Relaxed structures from a DFT study of an O vacancy in a stack of amorphous Al2O3 between Mo(110) electrodes with 6.2 more O per nm²

They can include metastable forms and reference structures, such as a clean host or a free molecule. Learned potentials proposed many of the starting structures, and made any amorphous part.

A periodic cell (Al66Mo80O112), relaxed in r2SCAN:
258
Lattice="10.3305 0 0 -0.961 10.8722 0 -0.2995 -0.2662 28.168" pbc="T T T"
Mo 1.608 2.463 0.019
Mo 9.371 2.986 0.029
Mo 6.493 3.829 0.006
Mo 4.078 4.533 0.006
Mo 8.797 5.834 0.041
Mo 6.886 1.128 0.118
Mo 4.25 1.687 0.119
Mo 1.053 5.282 0.107
Mo 3.422 9.953 0.067
Mo 0.823 10.626 0.101
Mo 3.573 7.256 0.186
Mo -0.455 9.585 2.134
Mo 7.262 10.193 2.14
Mo 2.937 0.736 2.226
Mo 7.938 2.039 2.222
Mo 2.673 3.46 2.188
Mo 7.683 4.809 2.192
Mo 2.419 6.166 2.229
Mo -0.231 6.902 2.231
Mo 7.446 7.541 2.179
Mo 4.832 8.188 2.202
Mo 0.287 1.416 2.256
Mo 5.315 2.743 2.261
Mo -0.004 4.101 2.262
Mo 5.063 5.462 2.252
Mo 2.148 8.898 2.278
Mo 4.617 10.844 2.261
Mo 9.396 0.394 4.427
Mo 6.278 6.512 4.42
Mo 0.982 7.891 4.429
Mo 8.657 8.575 4.44
Mo 6.793 1.069 4.476
Mo 4.136 1.74 4.478
Mo 1.483 2.43 4.456
Mo 9.156 3.139 4.461
Mo 6.532 3.767 4.469
Mo 3.882 4.463 4.45
Mo 1.218 5.183 4.461
Mo 8.903 5.844 4.474
Mo 3.631 7.197 4.458
Mo 6.036 9.236 4.469
Mo 3.415 9.902 4.471
Mo 0.745 10.586 4.465
Mo 2.678 3.435 6.65
Mo 5.048 5.452 6.635
Mo 7.468 7.585 6.632
Mo -0.466 9.616 6.649
Mo 2.953 0.702 6.727
Mo 0.276 1.443 6.667
Mo 7.97 2.057 6.722
Mo 5.362 2.708 6.709
Mo 0.008 4.137 6.704
Mo 7.686 4.824 6.691
Mo 2.416 6.15 6.655
Mo -0.256 6.887 6.72
Mo 4.839 8.155 6.712
Mo 2.19 8.859 6.715
Mo 7.218 10.266 6.746
Mo 5.606 -0.038 6.801
Mo 1.32 5.156 8.847
Mo 8.791 5.997 8.762
Mo 6.11 6.241 8.795
Mo 0.946 8.023 8.809
Mo 9.657 0.547 8.872
Mo 4.179 1.651 8.875
Mo 1.556 2.408 8.893
Mo 9.188 3.352 8.912
Mo 3.906 4.291 8.871
Mo 8.678 8.827 8.912
Mo 0.913 10.566 8.898
Mo 6.624 3.61 8.959
Mo 6.008 8.819 8.951
Mo 3.497 9.742 8.985
Mo 3.542 7.125 9.062
Mo 6.858 1.144 9.174
O 7.499 7.378 10.044
O -0.327 5.027 10.117
O 7.19 10.272 10.126
O 4.566 5.73 10.247
O 1.691 6.7 10.217
O 5.012 0.372 10.274
O -0.07 2.195 10.277
O 2.283 3.917 10.252
O 2.613 1.359 10.411
O 4.504 8.505 10.52
O 6.474 4.193 10.982
Al 0.234 6.499 11.393
O 7.305 1.434 11.46
Al 2.713 2.871 11.614
Al 3.778 0.313 11.652
Al 7.59 7.215 11.82
Al 8.182 -0.067 11.879
Al 5.189 5.135 11.863
Al -0.103 2.146 12.057
Al 7.281 3.064 12.066
O 0.428 8.172 12.097
O 9.893 0.414 12.227
O 8.923 6.176 12.152
O 4.099 1.99 12.254
O 5.915 6.78 12.282
O 8.02 8.884 12.307
O 1.331 10.411 12.346
Al 4.613 8.117 12.41
O 8.982 3.334 12.534
Al -0.379 9.77 12.47
O 3.735 9.884 12.646
O 0.902 5.453 12.677
O 3.067 7.266 12.693
Al 2.003 8.755 12.817
O 1.427 2.637 12.851
O 6.077 3.767 13.345
Al 2.588 5.609 13.258
Al 9.581 4.869 13.356
O 6.596 10.504 13.579
Al 4.728 2.605 13.755
Al 7.781 9.274 14.064
Al 4.809 10.403 14.115
O 5.085 8.538 14.168
O -0.806 9.589 14.272
O 5.664 1.301 14.369
O 8.173 5.322 14.416
O 1.745 8.632 14.536
Al 1.76 3.158 14.716
O 0.093 4.027 14.776
O 3.391 2.404 14.902
Al 6.795 4.297 14.928
O 2.293 5.006 14.95
O 7.439 7.906 15.063
O 8.006 3.01 15.432
O -0.158 6.916 15.414
Al 0.18 8.693 15.477
Al 8.438 6.552 15.598
O 3.72 10.423 15.606
O 5.921 5.813 15.658
Al 5.641 7.662 15.656
Al 2.85 8.969 15.868
Al 4.697 1.401 16.003
O 5.576 3.348 16.095
Al 0.849 5.533 16.055
O 0.974 2.27 16.2
Al 9.627 3.132 16.236
O 3.92 7.664 16.344
O 1.394 9.244 16.815
Al 7.128 2.594 16.918
O 6.354 9.086 17.014
O 9.24 9.101 16.987
O 6.18 1.093 17.119
O -0.416 4.685 17.125
Al 5.594 4.916 17.228
O 8.127 6.627 17.32
O 1.742 6.352 17.412
O 3.489 1.331 17.48
O 8.787 2.094 17.59
Al 1.753 1.682 17.651
Al 7.81 8.326 17.672
O 7.144 4.201 17.8
Al 3.585 6.659 17.766
O 3.885 4.78 17.908
Al 5.714 10.464 17.923
Al 0.232 9.544 18.028
O 5.443 6.603 18.106
Al 8.698 5.208 18.473
O 1.158 0.306 18.614
O 4.203 9.882 18.61
Al 4.175 0.46 18.862
O 1.694 2.951 18.92
Al 1.14 6.785 19.043
Al 2.983 4.13 19.238
O 7.58 0.299 19.313
Al 8.498 1.919 19.323
O 2.965 7.552 19.262
O 0.33 8.51 19.426
O -0.507 6.322 19.481
O 7.596 8.177 19.473
Al 6.285 6.838 19.619
O 9.272 3.759 19.698
O 7.474 5.63 19.899
O 2.172 10.32 19.9
O 5.119 1.329 19.986
O 2.06 5.449 20.018
Al 0.458 3.038 20.186
Al 3.39 9.07 20.161
O -0.332 1.408 20.332
O 7.172 2.714 20.284
Al 9.189 7.827 20.366
Al 1.5 -0.129 20.461
O 3.813 3.486 20.652
O 4.938 6.622 20.748
Al 6.489 0.374 20.801
Al 7.753 4.276 20.932
Al 5.467 2.783 21.036
Al 3.163 6.522 20.956
O 4.754 9.631 21.174
O -0.827 9.806 21.285
O 2.612 8.069 21.675
Al 9.505 0.468 21.84
O 2.013 0.815 21.82
O 1.112 3.527 21.792
O 6.118 4.368 21.86
O 6.931 10.546 21.936
O 6.045 1.514 22.216
Al 2.9 3.772 22.202
O 9.067 7.512 22.169
O 8.878 4.693 22.282
O 8.922 2.1 22.448
O 3.449 5.462 22.404
Al 5.318 5.894 22.423
Al 5.874 9.183 22.471
O 6.255 7.475 22.691
Al -0.35 3.447 22.824
Al -0.99 9.137 23.114
Al 3.007 0.872 23.219
Al 7.384 1.936 23.229
O 3.669 2.571 23.238
Al 8.917 6.124 23.282
Al 2.208 8.517 23.331
O -0.12 0.112 23.484
O 2.834 10.152 23.663
O 0.508 8.55 23.861
O 5.361 9.227 24.186
O 7.101 3.305 24.304
O 0.028 5.776 24.283
O 5.142 5.87 24.321
O 7.931 8.976 24.323
O 0.151 3.008 24.412
O 7.606 6.13 24.444
O 7.404 0.854 24.612
O 2.509 7.287 24.598
Al 6.61 7.685 24.559
Al 0.483 1.242 24.747
O 2.212 1.292 24.769
O 2.561 4.317 24.879
Al 3.49 5.852 25.044
Al 4.12 10.252 24.957
Al 6.451 4.794 25.059
Al 3.536 2.665 25.171
Al 0.683 7.26 25.205
Al 7.529 10.494 25.24
O 4.851 1.122 25.287
Al 0.817 4.45 25.355
Al 6.304 2.137 25.481
O 5.126 3.558 25.741
O 9.909 0.411 26.002
O 1.178 5.979 26.46
O 6.578 7.751 26.453
O -0.383 8.086 26.455
O 4.112 9.43 26.506
O 7.012 5.006 26.816
O 4.051 5.899 26.763
O 7.291 2.322 26.946
O 0.325 3.5 26.856
O 6.748 10.422 26.906
O 2.959 2.65 26.965
Mo 8.364 7.95 27.886
Mo 5.863 6.382 27.972
Mo 5.664 8.947 27.979
Mo 9.355 0.282 28.078
Mo 0.671 7.551 28.164

A periodic cell (Al66Mo80O112), relaxed in r2SCAN:
258
Lattice="10.3305 0 0 -0.961 10.8722 0 -0.2995 -0.2662 28.168" pbc="T T T"
Mo 1.627 2.44 0.017
Mo 9.39 2.964 0.028
Mo 6.514 3.818 0.017
Mo 4.104 4.511 -0.002
Mo 8.811 5.814 0.04
Mo 0.986 7.796 0
Mo 6.901 1.113 0.119
Mo 4.268 1.667 0.116
Mo 1.071 5.264 0.109
Mo 3.439 9.926 0.067
Mo 0.839 10.601 0.103
Mo 3.592 7.237 0.191
Mo -0.438 9.558 2.135
Mo 7.282 10.165 2.138
Mo 2.956 0.707 2.225
Mo 7.958 2.011 2.222
Mo 2.693 3.431 2.186
Mo 7.704 4.779 2.196
Mo 2.442 6.134 2.228
Mo -0.209 6.874 2.234
Mo 7.466 7.514 2.179
Mo 4.852 8.162 2.206
Mo 0.306 1.389 2.257
Mo 5.332 2.715 2.263
Mo 0.017 4.073 2.26
Mo 5.082 5.436 2.256
Mo 2.169 8.869 2.281
Mo 4.636 10.817 2.26
Mo 9.417 0.364 4.424
Mo 6.303 6.479 4.423
Mo 1.01 7.851 4.423
Mo 8.683 8.542 4.441
Mo 6.82 1.034 4.476
Mo 4.156 1.709 4.472
Mo 1.503 2.4 4.458
Mo 9.18 3.106 4.464
Mo 6.553 3.733 4.47
Mo 3.903 4.435 4.451
Mo 1.244 5.147 4.463
Mo 8.927 5.807 4.473
Mo 3.653 7.165 4.464
Mo 6.06 9.205 4.468
Mo 3.439 9.871 4.473
Mo 0.769 10.552 4.46
Mo 5.071 5.416 6.64
Mo 7.489 7.541 6.63
Mo -0.438 9.562 6.617
Mo 2.977 0.67 6.721
Mo 0.299 1.397 6.671
Mo 7.997 2.018 6.726
Mo 5.385 2.681 6.691
Mo 2.699 3.397 6.659
Mo 0.036 4.096 6.713
Mo 7.714 4.783 6.687
Mo 2.445 6.115 6.667
Mo -0.223 6.838 6.718
Mo 4.873 8.12 6.715
Mo 2.225 8.826 6.72
Mo 7.252 10.228 6.751
Mo 4.673 10.803 6.8
Mo 8.829 5.946 8.767
Mo 6.152 6.211 8.803
Mo 0.985 7.965 8.809
Mo 9.682 0.463 8.881
Mo 4.211 1.625 8.869
Mo 1.58 2.358 8.913
Mo 9.228 3.299 8.908
Mo 6.646 3.585 8.929
Mo 3.948 4.259 8.868
Mo 1.347 5.109 8.865
Mo 8.775 8.732 8.897
Mo 0.896 10.528 8.879
Mo 6.052 8.81 8.954
Mo 3.555 9.701 8.983
Mo 3.58 7.095 9.073
Mo 6.867 1.097 9.165
O 7.492 7.414 10.048
O -0.304 4.98 10.132
O 2.63 1.094 10.201
O 1.73 6.664 10.24
O 7.109 10.341 10.154
O 5.011 0.358 10.29
O -0.045 2.154 10.291
O 2.32 3.846 10.27
O 4.578 5.694 10.287
O 4.544 8.491 10.542
O 6.571 4.244 10.961
Al 0.236 6.546 11.376
O 7.267 1.482 11.499
Al 3.686 0.409 11.616
Al 5.313 5.161 11.843
Al 7.602 7.261 11.819
Al 8.156 -0.005 11.895
Al 2.739 3.4 11.909
Al -0.073 2.173 12.067
Al 7.313 3.104 12.063
O 8.927 6.211 12.143
O 0.446 8.216 12.1
O 3.97 2.127 12.168
O 9.87 0.454 12.264
O 5.932 6.801 12.309
O 8.029 8.921 12.313
Al 4.61 8.143 12.4
O 1.287 10.483 12.387
O 9 3.363 12.548
Al -0.4 9.802 12.482
O 3.675 9.927 12.632
O 0.884 5.503 12.694
O 3.07 7.301 12.719
Al 2.01 8.836 12.821
O 1.401 2.732 12.912
O 6.013 3.845 13.304
Al 9.563 4.91 13.363
Al 2.512 5.731 13.358
O 6.566 10.526 13.581
Al 4.685 2.623 13.694
Al 7.765 9.313 14.066
Al 4.771 10.435 14.085
O 5.05 8.574 14.158
O 5.629 1.341 14.308
O -0.824 9.618 14.287
O 8.133 5.359 14.4
O 1.732 8.644 14.538
Al 1.732 3.213 14.754
O 0.07 4.099 14.809
O 3.376 2.461 14.883
Al 6.753 4.336 14.92
O 2.267 5.075 15.01
O 7.407 7.938 15.049
O 7.979 3.056 15.423
O -0.192 6.948 15.417
Al 0.164 8.72 15.477
Al 8.401 6.586 15.591
O 3.693 10.475 15.581
O 5.885 5.848 15.653
Al 5.617 7.707 15.653
Al 2.833 9.016 15.866
Al 4.682 1.457 15.982
O 5.552 3.378 16.085
Al 0.804 5.578 16.091
O 0.955 2.318 16.213
Al 9.598 3.177 16.246
O 3.898 7.708 16.346
O 1.373 9.29 16.805
Al 7.106 2.632 16.913
O 6.336 9.113 17.005
O 9.217 9.124 16.994
O 6.168 1.123 17.087
O -0.444 4.721 17.151
Al 5.568 4.954 17.231
O 8.095 6.655 17.315
O 1.71 6.404 17.427
O 3.478 1.371 17.471
O 8.763 2.132 17.583
Al 1.741 1.715 17.659
Al 7.787 8.352 17.68
O 7.115 4.233 17.798
Al 3.561 6.697 17.768
O 3.857 4.816 17.906
Al 5.697 10.498 17.905
Al 0.212 9.577 18.022
O 5.421 6.636 18.108
Al 8.676 5.247 18.488
O 1.152 0.335 18.616
O 4.188 9.913 18.59
Al 4.163 0.49 18.852
O 1.677 2.983 18.924
Al 1.122 6.826 19.062
Al 2.964 4.163 19.245
O 7.563 0.326 19.296
Al 8.481 1.947 19.319
O 2.952 7.582 19.266
O 0.323 8.561 19.435
O -0.532 6.375 19.486
O 7.572 8.204 19.478
Al 6.266 6.862 19.624
O 9.259 3.789 19.701
O 7.452 5.65 19.901
O 2.173 10.346 19.896
O 5.11 1.352 19.979
O 2.04 5.482 20.025
Al 0.44 3.055 20.19
Al 3.385 9.095 20.156
O -0.358 1.429 20.324
O 7.159 2.738 20.281
Al 9.172 7.882 20.382
Al 1.497 -0.144 20.456
O 3.799 3.51 20.651
Al 6.482 0.392 20.794
O 4.921 6.636 20.751
Al 7.738 4.296 20.937
Al 5.453 2.801 21.039
Al 3.149 6.544 20.967
O 4.754 9.644 21.16
O -0.85 9.808 21.277
O 2.601 8.092 21.678
Al 9.5 0.481 21.836
O 1.989 0.806 21.819
O 1.101 3.538 21.794
O 6.105 4.383 21.863
O 6.922 10.562 21.928
O 6.039 1.527 22.21
Al 2.888 3.786 22.209
O 9.062 7.528 22.178
O 8.869 4.706 22.282
O 3.438 5.477 22.409
Al 5.309 5.908 22.425
O 8.917 2.109 22.451
Al 5.87 9.194 22.464
O 6.256 7.485 22.679
Al -0.362 3.46 22.828
Al -0.998 9.146 23.128
Al 2.993 0.875 23.211
Al 7.378 1.935 23.23
O 3.662 2.569 23.223
Al 8.915 6.135 23.285
Al 2.203 8.527 23.339
O -0.126 0.117 23.478
O 2.83 10.162 23.662
O 0.504 8.556 23.868
O 5.349 9.226 24.174
O 7.105 3.306 24.303
O 0.027 5.776 24.281
O 5.142 5.885 24.32
O 7.921 8.983 24.326
O 0.144 3.013 24.412
O 7.602 6.135 24.44
O 7.391 0.849 24.61
O 2.508 7.29 24.598
Al 6.599 7.687 24.556
Al 0.476 1.248 24.745
O 2.206 1.297 24.762
O 2.561 4.314 24.868
Al 3.489 5.852 25.046
Al 4.12 10.26 24.954
Al 6.451 4.796 25.056
Al 3.537 2.661 25.165
Al 0.687 7.256 25.208
Al 7.523 10.497 25.246
O 4.847 1.129 25.284
Al 0.82 4.446 25.357
Al 6.302 2.142 25.484
O 5.123 3.562 25.721
O 9.903 0.418 25.997
O 6.58 7.74 26.45
O 1.187 5.967 26.456
O -0.37 8.079 26.46
O 4.123 9.435 26.501
O 7.022 4.99 26.811
O 4.058 5.885 26.761
O 7.297 2.311 26.945
O 0.346 3.48 26.856
O 6.754 10.411 26.908
O 2.974 2.636 26.962
Mo 8.378 7.926 27.886
Mo 5.876 6.366 27.969
Mo 5.675 8.932 27.979
Mo 9.371 0.261 28.08

A periodic cell (Al66Mo80O112), relaxed in r2SCAN:
258
Lattice="10.3305 0 0 -0.961 10.8722 0 -0.2995 -0.2662 28.168" pbc="T T T"
Mo 1.63 2.44 0.013
Mo 9.391 2.961 0.025
Mo 6.519 3.818 0.022
Mo 4.104 4.505 0.003
Mo 8.811 5.813 0.035
Mo 0.988 7.796 -0.003
Mo 6.899 1.114 0.119
Mo 4.27 1.67 0.112
Mo 1.072 5.264 0.106
Mo 3.438 9.928 0.065
Mo 0.842 10.606 0.101
Mo 3.593 7.234 0.187
Mo -0.435 9.563 2.132
Mo 7.285 10.17 2.136
Mo 2.959 0.713 2.222
Mo 7.96 2.015 2.222
Mo 2.695 3.434 2.182
Mo 7.708 4.78 2.193
Mo 2.445 6.138 2.224
Mo -0.206 6.877 2.23
Mo 7.47 7.517 2.176
Mo 4.856 8.165 2.2
Mo 0.308 1.394 2.254
Mo 5.335 2.718 2.263
Mo 0.02 4.077 2.256
Mo 5.086 5.44 2.256
Mo 2.172 8.873 2.276
Mo 4.638 10.821 2.257
Mo 9.419 0.373 4.423
Mo 3.906 4.443 4.448
Mo 6.309 6.485 4.416
Mo 1.013 7.857 4.416
Mo 8.686 8.548 4.435
Mo 6.823 1.041 4.475
Mo 4.159 1.717 4.47
Mo 1.505 2.408 4.455
Mo 9.184 3.111 4.462
Mo 6.556 3.738 4.47
Mo 1.249 5.152 4.46
Mo 8.932 5.811 4.469
Mo 3.656 7.173 4.459
Mo 6.062 9.212 4.464
Mo 3.441 9.88 4.467
Mo 0.772 10.56 4.453
Mo 5.079 5.427 6.632
Mo 7.497 7.544 6.622
Mo -0.432 9.569 6.605
Mo 2.979 0.684 6.715
Mo 0.302 1.403 6.673
Mo 8 2.029 6.732
Mo 5.39 2.693 6.692
Mo 2.703 3.409 6.657
Mo 0.042 4.101 6.714
Mo 7.723 4.787 6.682
Mo 2.45 6.128 6.662
Mo -0.215 6.842 6.709
Mo 4.88 8.139 6.704
Mo 2.229 8.842 6.709
Mo 5.636 -0.053 6.794
Mo 7.26 10.238 6.751
Mo 8.843 5.944 8.765
Mo 6.167 6.233 8.779
Mo 0.993 7.97 8.8
Mo 9.681 0.45 8.883
Mo 4.207 1.638 8.867
Mo 1.586 2.375 8.921
Mo 9.232 3.303 8.911
Mo 6.647 3.607 8.944
Mo 3.943 4.275 8.856
Mo 1.348 5.114 8.865
Mo 8.809 8.714 8.881
Mo 6.079 8.846 8.942
Mo 0.894 10.538 8.869
Mo 3.579 7.129 9.042
Mo 3.565 9.724 8.971
Mo 6.857 1.115 9.17
O 7.487 7.444 10.033
O 2.617 1.08 10.196
O -0.281 5.002 10.16
O 4.601 5.756 10.209
O 1.737 6.672 10.223
O 7.073 10.404 10.171
O 5.011 0.378 10.287
O -0.038 2.157 10.291
O 2.329 3.867 10.268
O 4.578 8.529 10.513
O 6.539 4.283 10.965
Al 0.22 6.554 11.348
O 7.262 1.539 11.518
Al 3.671 0.439 11.605
Al 5.193 5.154 11.821
Al 7.578 7.263 11.8
Al 8.15 0.065 11.902
Al 2.856 3.54 11.924
O 0.456 8.255 12.038
Al -0.018 2.228 12.068
Al 7.332 3.168 12.063
O 8.91 6.231 12.136
O 3.951 2.108 12.166
O 9.877 0.5 12.295
O 5.909 6.807 12.287
O 8.046 8.93 12.29
Al 4.625 8.149 12.356
Al -0.415 9.818 12.448
O 9.036 3.403 12.541
O 1.281 10.512 12.451
O 3.072 7.342 12.589
O 3.662 9.936 12.609
Al 2.029 8.88 12.724
O 0.856 5.65 12.788
O 1.444 2.874 12.892
O 6.094 3.781 13.338
Al 9.558 4.946 13.378
O 6.546 10.505 13.568
Al 4.702 2.64 13.655
Al 2.151 6.356 13.738
Al 7.771 9.307 14.032
Al 4.742 10.43 14.07
O 4.994 8.561 14.164
O 5.59 1.325 14.32
O -0.8 9.576 14.261
O 8.118 5.337 14.396
O 1.763 8.231 14.462
Al 1.755 3.312 14.729
O 0.069 4.135 14.843
O 3.394 2.552 14.875
Al 6.767 4.291 14.928
O 7.39 7.946 15.027
O 2.222 5.213 15.085
O 7.997 3.031 15.448
O -0.27 6.89 15.445
Al 0.088 8.634 15.468
O 3.594 10.439 15.518
Al 8.298 6.55 15.605
O 5.951 5.852 15.688
Al 5.616 7.708 15.653
Al 2.827 8.929 15.796
Al 4.66 1.461 15.957
O 5.57 3.373 16.113
O 0.978 2.352 16.197
Al 0.736 5.555 16.179
Al 9.608 3.155 16.261
O 3.896 7.666 16.351
O 1.33 9.282 16.65
Al 7.109 2.605 16.929
O 6.328 9.085 17.013
O 9.204 9.097 16.974
O 6.16 1.085 17.057
O -0.458 4.677 17.218
Al 5.581 4.939 17.253
O 8.088 6.639 17.344
O 3.483 1.369 17.452
O 1.677 6.422 17.458
Al 1.749 1.726 17.634
O 8.77 2.099 17.597
Al 7.785 8.337 17.701
O 7.12 4.204 17.832
Al 3.553 6.675 17.791
O 3.846 4.804 17.907
Al 5.693 10.481 17.907
Al 0.232 9.567 17.959
O 5.413 6.615 18.134
Al 8.664 5.229 18.53
O 1.153 0.324 18.553
O 4.18 9.905 18.586
Al 4.163 0.49 18.838
O 1.684 2.966 18.932
Al 1.105 6.822 19.094
O 7.559 0.315 19.294
Al 8.488 1.933 19.332
Al 2.965 4.153 19.258
O 2.952 7.577 19.278
O 0.32 8.546 19.368
O -0.542 6.364 19.538
O 7.568 8.196 19.494
Al 6.265 6.85 19.644
O 9.258 3.756 19.732
O 7.44 5.628 19.923
O 2.149 10.344 19.861
O 5.102 1.345 19.98
O 2.041 5.474 20.034
Al 0.451 3.037 20.203
Al 3.367 9.099 20.158
O -0.321 1.389 20.319
O 7.157 2.711 20.303
Al 1.47 -0.11 20.418
Al 9.179 7.91 20.396
O 3.795 3.505 20.664
Al 6.479 0.387 20.794
O 4.917 6.626 20.763
Al 7.727 4.274 20.96
Al 3.148 6.542 20.975
Al 5.441 2.785 21.059
O 4.743 9.641 21.159
O -0.842 9.78 21.246
O 2.586 8.091 21.676
Al 9.503 0.456 21.834
O 1.995 0.8 21.797
O 1.101 3.529 21.803
O 6.096 4.367 21.878
O 6.924 10.546 21.92
O 6.037 1.507 22.219
Al 2.885 3.786 22.227
O 9.06 7.525 22.189
O 8.863 4.691 22.293
O 8.922 2.089 22.437
O 3.434 5.477 22.418
Al 5.306 5.902 22.434
Al 5.863 9.185 22.462
O 6.256 7.479 22.676
Al -0.366 3.447 22.834
Al -0.998 9.129 23.142
Al 2.989 0.865 23.198
Al 7.385 1.92 23.228
O 3.669 2.554 23.213
Al 8.917 6.126 23.288
Al 2.201 8.521 23.342
O -0.104 0.098 23.459
O 2.828 10.156 23.658
O 0.505 8.545 23.875
O 5.345 9.22 24.172
O 7.123 3.295 24.299
O 0.03 5.763 24.279
O 5.144 5.888 24.323
O 7.917 8.977 24.33
O 0.14 2.995 24.414
O 7.601 6.128 24.438
O 7.396 0.838 24.608
O 2.512 7.283 24.595
Al 6.594 7.677 24.556
Al 0.477 1.23 24.742
O 2.207 1.288 24.751
O 2.561 4.301 24.846
Al 3.488 5.842 25.046
Al 4.115 10.251 24.954
Al 6.453 4.785 25.051
Al 3.544 2.649 25.157
Al 0.691 7.242 25.209
O 4.85 1.119 25.286
Al 7.51 10.482 25.258
Al 0.823 4.433 25.354
Al 6.304 2.136 25.479
O 5.124 3.555 25.688
O 9.902 0.397 25.987
O 1.198 5.954 26.447
O 6.579 7.738 26.447
O -0.369 8.065 26.455
O 4.119 9.424 26.498
O 7.019 4.985 26.806
O 4.058 5.874 26.759
O 7.294 2.31 26.943
O 0.345 3.478 26.854
O 6.747 10.41 26.914
O 2.978 2.636 26.953
Mo 8.376 7.92 27.881
Mo 5.876 6.361 27.966
Mo 5.672 8.927 27.979
Mo 9.373 0.258 28.079
